Relaxed point defects in MgTeO4 (P2/c)

Each is one defect in a periodic cell, named by the atoms that it adds and removes. Nearby atoms may have rearranged, and its site needn't be the most stable one. Unless it was free, the lattice is the bulk crystal's, which may come from another functional.

Mg in place of one O atom (Mg17O63Te16, charge +2), loosely relaxed in r2SCAN:
96
Lattice="9.3779 -5.5994 0.0005 -9.3779 -5.5994 -0.0005 0.5466 -5.5994 -10.0605" pbc="T T T"
O 1.827 -8.967 -9.75
O -2.837 -14.586 -9.727
O 1.826 -14.578 -9.681
O -2.842 -8.981 -9.727
O -3.109 -11.896 -9.553
O 6.315 -11.885 -9.597
O 1.636 -11.836 -9.644
O 1.626 -6.232 -9.537
Mg 0.343 -15.89 -8.945
Te 2.799 -7.489 -8.871
Te -1.857 -13.047 -8.846
Te 2.824 -12.975 -8.825
Mg -4.237 -10.267 -8.802
Mg 0.443 -10.334 -8.834
Mg 5.181 -10.322 -8.816
Te -1.882 -7.461 -8.825
O -0.697 -6.245 -8.062
O -0.713 -11.855 -8.042
O 3.981 -11.776 -8.035
O -0.854 -14.568 -7.908
O -5.512 -11.857 -7.899
O 3.756 -8.953 -7.882
O -0.873 -8.927 -7.854
O -5.542 -8.833 -7.919
O 1.693 -13.246 -7.268
O 6.432 -7.832 -7.251
O -2.953 -7.775 -7.2
O 1.71 -7.679 -7.177
O -3.151 -10.481 -7.138
O 6.236 -10.51 -7.081
O 1.455 -10.427 -7.087
Mg -4.028 -12.032 -6.317
Mg 0.32 -12.011 -6.296
Te 2.686 -9.353 -6.282
Te -2.022 -9.317 -6.284
Te 7.412 -9.321 -6.318
Te -6.735 -9.195 -6.319
Mg -0.001 -6.639 -6.272
Mg -4.352 -6.448 -6.317
Mg 2.746 -6.23 -6.23
O -5.426 -10.485 -5.552
O -0.676 -4.871 -5.622
O -0.865 -10.518 -5.509
O 3.88 -10.494 -5.508
O -1.024 -13.408 -5.39
O -5.756 -7.775 -5.378
O 3.653 -7.784 -5.364
O -1.063 -7.88 -5.298
O -3.162 -8.98 -4.71
O 1.574 -8.991 -4.691
O 6.303 -9.008 -4.719
O 1.444 -6.31 -4.719
O 1.376 -11.818 -4.562
O -7.831 -8.896 -4.615
O -3.305 -6.27 -4.584
O 6.084 -6.298 -4.523
Mg 4.909 -10.353 -3.773
Mg -4.499 -10.343 -3.788
Mg 0.162 -10.349 -3.762
Te 7.264 -7.491 -3.769
Te -6.864 -7.424 -3.753
Mg 0.208 -4.713 -3.805
Te -2.196 -7.476 -3.75
Te 2.517 -7.533 -3.696
O -0.946 -6.303 -3.061
O -0.947 -11.908 -2.996
O -5.654 -6.268 -2.991
O 3.673 -6.29 -3.003
O -5.861 -8.969 -2.856
O -1.226 -8.993 -2.856
O -1.168 -3.405 -2.856
O 3.49 -9.006 -2.814
O -3.294 -7.794 -2.167
O 1.369 -7.824 -2.184
O 6.126 -7.821 -2.193
O 1.228 -4.923 -2.088
O 5.872 -4.913 -2.054
O 1.446 -2.183 -2.128
O 1.207 -10.51 -2.018
O -3.469 -4.915 -2.039
Te -2.33 -9.337 -1.282
Mg 4.747 -6.456 -1.274
Mg -4.639 -6.426 -1.251
Mg 0.029 -6.429 -1.286
Te -2.292 -3.73 -1.266
Te 2.406 -3.747 -1.303
Mg 0.048 -0.867 -1.258
Te 2.372 -9.351 -1.201
O -1.159 -10.54 -0.543
O -1.127 -4.919 -0.49
O 3.573 -4.904 -0.484
O -1.317 -7.816 -0.371
O 3.342 -7.792 -0.377
O -5.821 -4.926 -0.432
O -1.309 -2.216 -0.338
O 3.394 -2.202 -0.325

Mg in place of one O atom (Mg17O63Te16, charge +4), loosely relaxed in r2SCAN:
96
Lattice="9.3779 -5.5994 0.0005 -9.3779 -5.5994 -0.0005 0.5466 -5.5994 -10.0605" pbc="T T T"
O 1.821 -8.991 -9.754
O -2.819 -14.599 -9.734
O 1.853 -14.594 -9.69
O -2.84 -9.011 -9.726
O 1.613 -11.85 -9.634
O 6.298 -11.913 -9.59
O -3.077 -11.921 -9.532
O 1.632 -6.24 -9.527
Mg 0.311 -15.937 -8.976
Te -1.813 -13.077 -8.86
Te 2.824 -13 -8.916
Te 2.798 -7.513 -8.878
Mg -4.179 -10.349 -8.805
Mg 0.42 -10.332 -8.81
Mg 5.201 -10.334 -8.83
Te -1.901 -7.495 -8.823
O -0.703 -6.288 -8.066
O -0.68 -11.888 -8.034
O 3.963 -11.879 -8.002
O -0.801 -14.587 -7.927
O -5.515 -11.886 -7.882
O 3.759 -8.982 -7.894
O -5.575 -8.943 -7.878
O -0.906 -8.965 -7.832
O 6.485 -7.881 -7.277
O 1.701 -13.406 -7.228
O -2.989 -7.81 -7.195
O 1.7 -7.72 -7.19
O -3.235 -10.518 -7.065
O 1.483 -10.493 -7.076
O 6.301 -10.515 -7.119
Mg 5.366 -6.596 -6.352
Mg 0.281 -12.012 -6.267
Te -2.056 -9.352 -6.268
Te 2.689 -9.37 -6.287
Te 7.472 -9.333 -6.336
Mg -0.034 -6.708 -6.277
Mg -4.216 -6.328 -6.314
Mg 2.708 -6.251 -6.253
Te -6.436 -8.829 -6.189
O -0.593 -4.881 -5.667
O -5.624 -10.388 -5.591
O -0.886 -10.541 -5.497
O 3.927 -10.459 -5.51
O -0.989 -13.426 -5.385
O 3.655 -7.76 -5.379
O -1.093 -7.922 -5.287
O -5.559 -7.538 -5.229
O 6.33 -9.012 -4.757
O -7.708 -8.861 -4.755
O -3.208 -8.992 -4.707
O 1.587 -9.002 -4.694
O 1.435 -6.321 -4.739
O 1.404 -11.818 -4.555
O 6.06 -6.317 -4.55
O -3.254 -6.232 -4.565
Mg -4.472 -10.371 -3.765
Mg 0.134 -10.329 -3.758
Mg 4.955 -10.316 -3.762
Te 7.262 -7.501 -3.779
Mg 0.199 -4.757 -3.819
Te -2.197 -7.484 -3.739
Te 2.52 -7.536 -3.704
Te -6.859 -7.321 -3.608
O -0.925 -6.329 -3.069
O -0.95 -11.912 -3.015
O 3.67 -6.274 -3.025
O -1.241 -9.01 -2.864
O -5.88 -8.928 -2.859
O -5.646 -6.177 -2.896
O -1.156 -3.416 -2.873
O 3.516 -9.001 -2.824
O -3.299 -7.804 -2.167
O 1.389 -7.848 -2.178
O 6.131 -7.84 -2.209
O 1.242 -4.94 -2.114
O 1.395 -2.21 -2.128
O 1.222 -10.555 -2.034
O -3.447 -4.928 -2.029
O 5.859 -4.924 -2.048
Te -2.334 -9.352 -1.289
Mg 4.775 -6.483 -1.29
Mg 0.015 -6.444 -1.301
Te 2.403 -3.785 -1.283
Te -2.269 -3.743 -1.27
Mg 0.005 -0.882 -1.253
Te 2.4 -9.397 -1.236
Mg -4.583 -6.433 -1.218
O -1.165 -10.562 -0.568
O 3.562 -4.951 -0.473
O -1.106 -4.931 -0.488
O -1.297 -7.838 -0.389
O 3.379 -7.827 -0.381
O -5.813 -4.946 -0.407
O -1.313 -2.234 -0.332
O 3.384 -2.223 -0.342

Mg in place of one O atom (Mg17O63Te16, charge -2), loosely relaxed in r2SCAN:
96
Lattice="9.3779 -5.5994 0.0005 -9.3779 -5.5994 -0.0005 0.5466 -5.5994 -10.0605" pbc="T T T"
O 1.161 -15.003 -9.84
O 1.868 -9.054 -9.774
O -2.963 -14.483 -9.721
O 1.564 -11.85 -9.68
O 6.588 -11.735 -9.662
O -2.815 -9.009 -9.732
O -3.118 -11.778 -9.594
O 1.584 -6.454 -9.624
Te 3.246 -12.894 -9.048
Mg 0.65 -13.445 -8.815
Te -2.054 -13.035 -8.833
Mg -4.325 -10.363 -8.799
Mg 0.497 -10.353 -8.845
Mg 5.266 -10.278 -8.813
Te 2.831 -7.558 -8.825
Te -1.878 -7.511 -8.827
Mg 0.538 -5.071 -8.637
O -5.407 -11.972 -8.018
O -0.666 -12.026 -8.023
O 4.206 -11.722 -8.002
O -0.688 -6.392 -7.974
O -0.939 -14.636 -7.948
O -0.913 -9.043 -7.907
O 3.785 -9.037 -7.903
O -5.505 -9.105 -7.768
O 1.674 -7.894 -7.28
O -3.003 -7.83 -7.264
O 6.372 -7.803 -7.18
O -3.165 -10.573 -7.1
O 1.521 -10.567 -7.103
O 6.245 -10.507 -7.055
O 1.528 -13.554 -7.025
O 1.543 -5.05 -7.017
Te -2.033 -9.362 -6.309
Te 2.664 -9.353 -6.283
Te -6.718 -9.338 -6.338
Te 7.414 -9.327 -6.288
Mg 4.932 -6.458 -6.268
Mg -4.335 -6.439 -6.265
Mg 0.373 -12.057 -6.233
Mg 0.373 -6.556 -6.24
O -5.551 -10.518 -5.506
O -0.847 -10.538 -5.526
O 3.852 -10.538 -5.524
O -0.784 -4.911 -5.532
O -5.722 -7.8 -5.389
O -1.083 -7.812 -5.434
O 3.599 -7.828 -5.433
O 8.357 -7.805 -5.369
O -3.154 -8.993 -4.75
O 1.493 -9.021 -4.79
O 6.277 -9.008 -4.708
O 1.394 -6.319 -4.598
O 6.045 -6.304 -4.591
O 1.631 -3.45 -4.635
O 1.351 -11.923 -4.521
O -3.343 -6.296 -4.544
Mg -4.55 -10.362 -3.838
Mg 0.205 -10.341 -3.799
Mg 4.798 -10.312 -3.769
Te -6.81 -7.511 -3.815
Te -2.144 -7.477 -3.797
Te 7.212 -7.481 -3.805
Mg 0.264 -4.79 -3.824
Te 2.514 -7.526 -3.72
O -1.026 -11.892 -2.964
O -1.165 -8.971 -3.001
O 3.459 -9.014 -3.011
O -5.662 -6.322 -3.005
O 3.713 -6.285 -3.037
O -1.022 -6.228 -3.045
O -5.803 -8.994 -2.852
O -1.171 -3.384 -2.87
O 1.269 -7.718 -2.334
O -3.184 -7.835 -2.16
O 6.123 -7.819 -2.212
O 5.844 -4.874 -2.163
O 1.481 -2.292 -2.215
O 1.069 -10.71 -2.07
O -3.512 -4.904 -2.052
O 1.255 -4.913 -2.093
Mg 0.065 -6.402 -1.361
Mg 4.843 -6.374 -1.374
Mg 0.166 -1.117 -1.369
Te -2.24 -9.441 -1.32
Mg -4.669 -6.467 -1.268
Te 2.452 -3.784 -1.294
Te -2.308 -3.74 -1.296
Te 2.161 -9.545 -1.087
O -1.109 -4.881 -0.517
O 3.614 -4.942 -0.469
O -5.921 -5.168 -0.387
O 3.384 -2.274 -0.361
O -1.304 -2.204 -0.368
O 3.938 -7.625 -0.292
O -1.355 -7.642 -0.22

Mg in place of one O atom (Mg17O63Te16, charge +3, atomic moments summing to 0.7 μB), loosely relaxed in r2SCAN:
96
Lattice="9.3779 -5.5994 0.0005 -9.3779 -5.5994 -0.0005 0.5466 -5.5994 -10.0605" pbc="T T T"
O 1.828 -8.98 -9.751
O -2.823 -14.6 -9.73
O 1.848 -14.59 -9.677
O -2.835 -9.002 -9.728
O 6.314 -11.904 -9.595
O 1.629 -11.847 -9.638
O -3.092 -11.916 -9.543
O 1.633 -6.239 -9.531
Mg 0.329 -15.919 -8.964
Te -1.833 -13.069 -8.853
Te 2.832 -12.987 -8.864
Te 2.803 -7.504 -8.872
Mg -4.203 -10.311 -8.805
Mg 0.436 -10.338 -8.824
Mg 5.196 -10.335 -8.821
Te -1.886 -7.483 -8.826
O -0.696 -6.271 -8.065
O -0.696 -11.876 -8.038
O 3.982 -11.82 -8.026
O -0.824 -14.585 -7.917
O -5.513 -11.868 -7.887
O 3.763 -8.968 -7.884
O -5.539 -8.871 -7.895
O -0.882 -8.949 -7.843
O 1.699 -13.309 -7.251
O 6.459 -7.868 -7.266
O -2.965 -7.801 -7.2
O 1.709 -7.699 -7.179
O -3.184 -10.508 -7.105
O 1.473 -10.463 -7.083
O 6.269 -10.525 -7.094
Mg 0.303 -12.016 -6.281
Te 2.693 -9.367 -6.282
Te -2.034 -9.34 -6.277
Te 7.446 -9.339 -6.328
Mg -0.007 -6.689 -6.28
Mg 5.366 -6.524 -6.336
Mg -4.291 -6.406 -6.316
Te -6.603 -9.045 -6.25
Mg 2.74 -6.247 -6.234
O -5.483 -10.452 -5.555
O -0.624 -4.884 -5.649
O -0.87 -10.533 -5.503
O 3.904 -10.488 -5.507
O 3.664 -7.781 -5.37
O 8.372 -7.824 -5.39
O -1.075 -7.905 -5.294
O -5.677 -7.686 -5.32
O -3.176 -8.992 -4.706
O 1.583 -8.997 -4.693
O 6.322 -9.019 -4.737
O -7.785 -8.892 -4.66
O 1.451 -6.316 -4.727
O 1.391 -11.823 -4.557
O -3.283 -6.263 -4.575
O 6.077 -6.312 -4.537
Mg -4.478 -10.358 -3.768
Mg 0.154 -10.346 -3.759
Mg 4.936 -10.342 -3.768
Te 7.267 -7.502 -3.776
Mg 0.211 -4.74 -3.812
Te -2.192 -7.485 -3.745
Te 2.527 -7.541 -3.697
Te -6.854 -7.385 -3.695
O -0.933 -6.319 -3.066
O -0.944 -11.918 -3.006
O 3.68 -6.289 -3.01
O -5.642 -6.236 -2.953
O -5.863 -8.956 -2.856
O -1.227 -9.005 -2.859
O -1.157 -3.416 -2.865
O 3.507 -9.011 -2.817
O -3.29 -7.805 -2.166
O 1.384 -7.838 -2.18
O 6.134 -7.837 -2.202
O 1.24 -4.934 -2.098
O 1.435 -2.2 -2.13
O 1.218 -10.533 -2.022
O -3.453 -4.928 -2.035
O 5.875 -4.926 -2.049
Te -2.326 -9.349 -1.284
Mg 4.766 -6.475 -1.279
Mg 0.027 -6.44 -1.293
Te 2.411 -3.769 -1.291
Te -2.276 -3.742 -1.27
Mg 0.034 -0.882 -1.259
Te 2.391 -9.376 -1.215
Mg -4.609 -6.436 -1.237
O -1.155 -10.558 -0.558
O -1.113 -4.931 -0.489
O 3.575 -4.928 -0.479
O -1.301 -7.832 -0.379
O 3.364 -7.812 -0.375
O -5.812 -4.941 -0.421
O -1.305 -2.231 -0.337
O 3.395 -2.214 -0.33

Mg in place of one Te atom (Mg17O64Te15, charge -4), loosely relaxed in r2SCAN:
96
Lattice="9.3779 -5.5994 0.0005 -9.3779 -5.5994 -0.0005 0.5466 -5.5994 -10.0605" pbc="T T T"
O 1.793 -14.647 -9.781
O 1.564 -11.793 -9.665
O -2.826 -8.983 -9.717
O 1.845 -8.976 -9.717
O 6.514 -8.999 -9.705
O -3.059 -11.883 -9.58
O 6.393 -11.873 -9.633
O 1.634 -6.299 -9.584
Mg 0.565 -15.872 -8.818
Te -1.875 -13.059 -8.799
Mg 2.825 -12.958 -8.802
Mg 0.53 -10.444 -8.846
Mg 5.117 -10.443 -8.76
Mg -4.295 -10.273 -8.789
Te -1.856 -7.46 -8.808
Te 2.823 -7.462 -8.804
O -5.365 -11.898 -8.024
O -0.745 -11.872 -7.974
O -0.671 -6.284 -8.027
O -0.904 -14.582 -7.891
O 4.082 -11.79 -7.941
O -0.867 -8.999 -7.902
O 3.803 -8.973 -7.888
O -5.523 -9.048 -7.826
O -2.934 -7.814 -7.202
O 1.718 -7.818 -7.218
O 6.397 -7.796 -7.193
O 1.657 -13.476 -7.08
O -3.157 -10.523 -7.073
O 1.518 -4.966 -7.068
O 1.472 -10.49 -7.047
O 6.231 -10.502 -7.039
Te -6.678 -9.274 -6.403
Mg 0.437 -12.116 -6.318
Te 2.704 -9.358 -6.312
Te -1.977 -9.34 -6.302
Te 7.393 -9.318 -6.283
Mg -4.418 -6.469 -6.315
Mg 0.383 -6.437 -6.302
Mg 4.984 -6.399 -6.275
O -5.557 -10.495 -5.484
O -0.813 -10.519 -5.493
O 3.863 -10.492 -5.454
O -0.803 -4.897 -5.495
O -1.014 -7.806 -5.361
O 3.653 -7.81 -5.393
O 8.348 -7.796 -5.358
O -5.678 -7.814 -5.293
O -3.094 -8.996 -4.698
O 1.567 -8.997 -4.745
O 6.274 -8.979 -4.68
O -3.308 -6.286 -4.563
O 1.371 -6.327 -4.56
O 6.062 -6.277 -4.556
O 1.615 -3.423 -4.634
O 1.369 -11.908 -4.526
Mg -4.541 -10.34 -3.775
Mg 0.264 -10.34 -3.77
Te -6.825 -7.516 -3.776
Te -2.139 -7.471 -3.773
Te 2.547 -7.518 -3.766
Te 7.238 -7.459 -3.771
Mg 0.251 -4.753 -3.796
Mg 4.851 -10.353 -3.75
O -0.963 -11.876 -2.991
O -5.647 -6.326 -2.987
O -0.969 -6.285 -2.984
O 3.731 -6.308 -3.019
O 3.488 -9.024 -2.912
O -1.172 -3.379 -2.867
O -5.844 -8.997 -2.801
O -1.183 -8.996 -2.849
O 1.398 -7.813 -2.252
O -3.264 -7.807 -2.186
O 6.128 -7.796 -2.186
O 1.446 -2.211 -2.152
O 1.279 -10.495 -2.061
O -3.474 -4.897 -2.05
O 1.239 -4.892 -2.092
O 5.913 -4.919 -2.052
Te -2.293 -3.717 -1.265
Mg 0.115 -0.8 -1.272
Te -2.3 -9.339 -1.245
Mg 0.139 -6.466 -1.232
Mg 4.662 -6.517 -1.227
Mg -4.66 -6.437 -1.244
Te 2.398 -3.757 -1.233
Te 2.401 -9.274 -1.146
O -1.12 -10.523 -0.472
O 3.444 -7.878 -0.464
O -5.797 -4.966 -0.478
O -1.131 -4.901 -0.506
O 3.628 -4.891 -0.498
O -1.297 -2.196 -0.353
O -1.343 -7.813 -0.344
O 3.384 -2.218 -0.328

Mg in place of one Te atom (Mg17O64Te15, charge -3, atomic moments summing to 0.8 μB), loosely relaxed in r2SCAN:
96
Lattice="9.3779 -5.5994 0.0005 -9.3779 -5.5994 -0.0005 0.5466 -5.5994 -10.0605" pbc="T T T"
O 1.785 -14.649 -9.787
O -2.822 -8.987 -9.717
O 1.851 -8.989 -9.72
O 6.519 -8.99 -9.715
O -3.052 -11.881 -9.578
O 6.355 -11.885 -9.602
O 1.551 -11.831 -9.607
O 1.634 -6.313 -9.584
Mg 0.561 -15.881 -8.817
Te -1.874 -13.062 -8.799
Mg 2.824 -13.07 -8.803
Mg 0.503 -10.393 -8.827
Mg 5.145 -10.392 -8.78
Mg -4.29 -10.282 -8.789
Te -1.857 -7.462 -8.808
Te 2.823 -7.471 -8.803
O -5.365 -11.912 -8.023
O -0.708 -11.885 -8.004
O 4.097 -11.831 -8
O -0.678 -6.281 -8.029
O -0.907 -14.586 -7.891
O -0.871 -8.99 -7.891
O 3.797 -8.988 -7.885
O -5.513 -9.049 -7.818
O -2.941 -7.808 -7.203
O 1.712 -7.817 -7.22
O 6.4 -7.794 -7.194
O 1.67 -13.472 -7.086
O -3.147 -10.527 -7.076
O 1.509 -10.504 -7.065
O 1.521 -4.965 -7.068
O 6.226 -10.497 -7.047
Te -6.678 -9.281 -6.393
Mg 0.437 -12.117 -6.318
Te -1.982 -9.338 -6.297
Te 2.691 -9.335 -6.298
Te 7.392 -9.315 -6.283
Mg -4.396 -6.467 -6.302
Mg 0.375 -6.43 -6.301
Mg 4.987 -6.4 -6.272
O -5.553 -10.496 -5.483
O -0.803 -10.513 -5.506
O 3.866 -10.495 -5.491
O -0.809 -4.895 -5.496
O -1.02 -7.807 -5.364
O 3.642 -7.806 -5.382
O 8.348 -7.796 -5.36
O -5.672 -7.808 -5.309
O -3.095 -8.995 -4.697
O 1.562 -8.988 -4.737
O 6.272 -8.978 -4.687
O -3.307 -6.282 -4.562
O 1.365 -6.318 -4.556
O 6.061 -6.277 -4.554
O 1.621 -3.421 -4.633
O 1.373 -11.897 -4.536
Mg -4.535 -10.343 -3.774
Mg 0.257 -10.343 -3.771
Mg 4.851 -10.348 -3.759
Te -6.817 -7.499 -3.795
Te -2.138 -7.467 -3.773
Te 2.539 -7.5 -3.75
Te 7.238 -7.458 -3.772
Mg 0.25 -4.748 -3.787
O -0.961 -11.875 -2.992
O -5.643 -6.318 -2.991
O -0.97 -6.282 -2.986
O 3.727 -6.298 -3.01
O 3.48 -9.02 -2.912
O -1.171 -3.378 -2.86
O -5.839 -8.988 -2.808
O -1.182 -8.994 -2.849
O -3.258 -7.807 -2.183
O 1.394 -7.808 -2.237
O 6.129 -7.797 -2.185
O 1.457 -2.207 -2.163
O 1.276 -10.498 -2.063
O -3.468 -4.896 -2.05
O 1.234 -4.896 -2.055
O 5.903 -4.913 -2.039
Te -2.291 -3.715 -1.265
Mg 0.112 -0.801 -1.274
Te -2.295 -9.337 -1.249
Te 2.401 -9.282 -1.153
Mg 0.118 -6.466 -1.245
Mg 4.662 -6.518 -1.228
Mg -4.653 -6.43 -1.246
Te 2.409 -3.736 -1.247
O -1.129 -10.526 -0.469
O 3.431 -7.874 -0.459
O -5.797 -4.966 -0.477
O -1.125 -4.896 -0.498
O 3.591 -4.905 -0.479
O -1.301 -2.195 -0.352
O -1.337 -7.807 -0.344
O 3.388 -2.217 -0.326

Te in place of one O atom (Mg16O63Te17, charge +2), loosely relaxed in r2SCAN:
96
Lattice="9.3779 -5.5994 0.0005 -9.3779 -5.5994 -0.0005 0.5466 -5.5994 -10.0605" pbc="T T T"
O -2.871 -9.032 -9.761
O 1.845 -14.623 -9.692
O 1.939 -9.064 -9.681
O 1.705 -11.988 -9.574
O 6.433 -11.895 -9.582
O -3.177 -11.752 -9.606
O 6.364 -8.864 -9.602
O 1.73 -6.471 -9.576
Mg 0.476 -13.36 -8.815
Te -2.109 -12.99 -8.832
Mg -4.287 -10.312 -8.798
Mg 0.494 -10.306 -8.792
Mg 5.287 -10.342 -8.77
Te -1.917 -7.615 -8.817
Te 2.978 -7.644 -8.755
Te 3.072 -13.024 -8.743
Te 0.627 -5.145 -8.622
O -0.719 -11.977 -7.997
O -5.43 -11.895 -7.964
O 4.145 -11.787 -7.972
O -0.851 -14.632 -7.922
O -0.925 -9.061 -7.871
O -5.456 -8.918 -7.905
O -0.627 -6.489 -7.906
O 3.892 -9.056 -7.796
O 1.748 -13.28 -7.34
O -2.986 -7.858 -7.223
O 1.776 -7.842 -7.203
O -3.18 -10.587 -7.109
O 1.52 -10.509 -7.061
O 6.428 -7.818 -7.133
O 6.328 -10.555 -7.04
Te -2.059 -9.407 -6.259
Te 7.472 -9.351 -6.264
Mg 0.366 -12.011 -6.214
Te -6.667 -9.475 -6.183
Te 2.714 -9.387 -6.227
Mg -4.299 -6.499 -6.236
Mg 5.055 -6.496 -6.239
Mg 0.282 -6.786 -6.093
O -0.587 -4.909 -5.636
O -5.385 -10.581 -5.452
O -0.842 -10.553 -5.497
O 3.881 -10.575 -5.471
O -5.762 -7.874 -5.379
O -1.107 -7.885 -5.392
O 3.692 -7.878 -5.333
O 8.418 -7.845 -5.346
O 6.365 -9.065 -4.676
O -3.176 -9.014 -4.72
O 1.55 -8.975 -4.702
O -3.278 -6.293 -4.562
O 1.444 -6.283 -4.6
O 1.375 -11.883 -4.505
O 6.102 -6.349 -4.547
O 1.584 -3.39 -4.54
Mg -4.476 -10.393 -3.77
Mg 4.927 -10.378 -3.77
Mg 0.174 -10.346 -3.76
Te -6.831 -7.493 -3.752
Te -2.147 -7.501 -3.762
Te 2.571 -7.493 -3.761
Te 7.276 -7.502 -3.756
Mg 0.248 -4.752 -3.771
O -0.937 -6.288 -3.06
O -1.166 -8.977 -2.994
O -5.647 -6.303 -3.003
O 3.721 -6.325 -2.971
O -0.974 -11.891 -2.936
O 3.506 -9.031 -2.853
O -5.804 -9.009 -2.82
O -1.114 -3.401 -2.826
O 6.156 -7.868 -2.175
O -3.265 -7.825 -2.205
O 1.431 -7.828 -2.176
O 5.798 -5.025 -2.096
O 1.503 -2.246 -2.109
O 1.185 -10.53 -2.019
O -3.435 -4.959 -2.049
O 1.267 -4.95 -2.028
Te -2.367 -9.449 -1.337
Te 2.384 -9.349 -1.284
Mg -4.643 -6.467 -1.298
Mg 4.773 -6.503 -1.267
Mg 0.049 -6.413 -1.324
Te -2.262 -3.782 -1.277
Te 2.477 -3.797 -1.265
Mg 0.132 -0.993 -1.309
O -5.858 -4.935 -0.472
O -1.072 -4.92 -0.46
O 3.416 -7.828 -0.354
O 3.614 -4.971 -0.418
O -1.286 -2.281 -0.294
O 3.437 -2.251 -0.319
O -1.355 -7.615 -0.182
O 8.572 -5.186 -0.131

Te in place of one O atom (Mg16O63Te17, charge +4), loosely relaxed in r2SCAN:
96
Lattice="9.3779 -5.5994 0.0005 -9.3779 -5.5994 -0.0005 0.5466 -5.5994 -10.0605" pbc="T T T"
O 1.834 -9.051 -9.804
O -2.821 -14.593 -9.718
O 1.848 -14.572 -9.66
O 1.639 -11.816 -9.702
O -2.837 -8.986 -9.73
O 6.322 -11.902 -9.596
O -3.129 -11.901 -9.525
O 1.667 -6.284 -9.497
Mg 0.333 -15.881 -8.954
Te 2.81 -7.622 -8.957
Te -1.849 -13.046 -8.858
Te 2.873 -12.904 -8.911
Mg 0.408 -10.36 -8.848
Mg 5.234 -10.328 -8.837
Mg -4.182 -10.219 -8.812
Te -1.875 -7.482 -8.842
O -0.679 -6.253 -8.111
O -0.739 -11.841 -8.039
O 3.988 -11.727 -8.04
O -0.833 -14.548 -7.89
O -5.526 -11.953 -7.862
O 3.781 -9.004 -7.914
O -0.889 -8.946 -7.851
O -5.536 -8.74 -7.936
O 1.672 -13.1 -7.323
O 6.428 -7.831 -7.261
O 1.684 -7.898 -7.245
O -2.916 -7.748 -7.182
O -3.215 -10.463 -7.102
O 1.441 -10.524 -7.111
O 6.295 -10.51 -7.085
Mg -3.985 -12.073 -6.288
Mg 0.249 -11.976 -6.271
Te 2.663 -9.441 -6.338
Te -2.038 -9.325 -6.276
Te 7.407 -9.273 -6.311
Te -6.781 -8.855 -6.337
Mg -0.307 -6.547 -6.274
Mg -4.285 -6.401 -6.333
Te 2.512 -6.049 -6.322
O -0.663 -4.799 -5.593
O -5.457 -10.66 -5.545
O -0.885 -10.516 -5.488
O 3.944 -10.422 -5.51
O 3.544 -7.616 -5.496
O -1.034 -13.375 -5.385
O -1.057 -7.922 -5.257
O -5.708 -7.662 -5.334
O -3.189 -8.984 -4.71
O 1.632 -8.99 -4.703
O 6.291 -8.974 -4.719
O 1.406 -11.758 -4.558
O -7.858 -8.79 -4.598
O -3.278 -6.264 -4.587
O 1.433 -6.34 -4.603
O 6.091 -6.289 -4.5
Mg -4.472 -10.365 -3.764
Mg 4.957 -10.365 -3.756
Mg 0.157 -4.655 -3.766
Mg 0.149 -10.339 -3.74
Te -2.214 -7.489 -3.725
Te 7.27 -7.477 -3.749
Te -6.884 -7.363 -3.682
Te 2.549 -7.596 -3.617
O -0.948 -6.311 -3.074
O -0.923 -11.912 -2.984
O 3.695 -6.324 -2.994
O -5.862 -8.974 -2.892
O -5.635 -6.245 -2.95
O -1.168 -3.398 -2.853
O 3.522 -9.053 -2.798
O -1.233 -9.001 -2.849
O 1.365 -7.884 -2.163
O -3.3 -7.811 -2.151
O 6.137 -7.83 -2.183
O 1.236 -4.966 -2.134
O 1.456 -2.201 -2.089
O 1.227 -10.557 -1.999
O -3.461 -4.927 -2.025
O 5.882 -4.926 -2.042
Te 2.429 -3.819 -1.352
Te -2.322 -9.352 -1.27
Mg 0.007 -6.451 -1.311
Mg 4.796 -6.48 -1.276
Te -2.284 -3.742 -1.268
Te 2.378 -9.403 -1.165
Mg -4.609 -6.434 -1.23
Mg 0.038 -0.89 -1.239
O -1.14 -10.549 -0.544
O 3.587 -4.954 -0.501
O -1.125 -4.939 -0.506
O -1.311 -7.824 -0.372
O 3.37 -7.806 -0.417
O -5.812 -4.958 -0.384
O 3.438 -2.261 -0.354
O -1.294 -2.24 -0.336
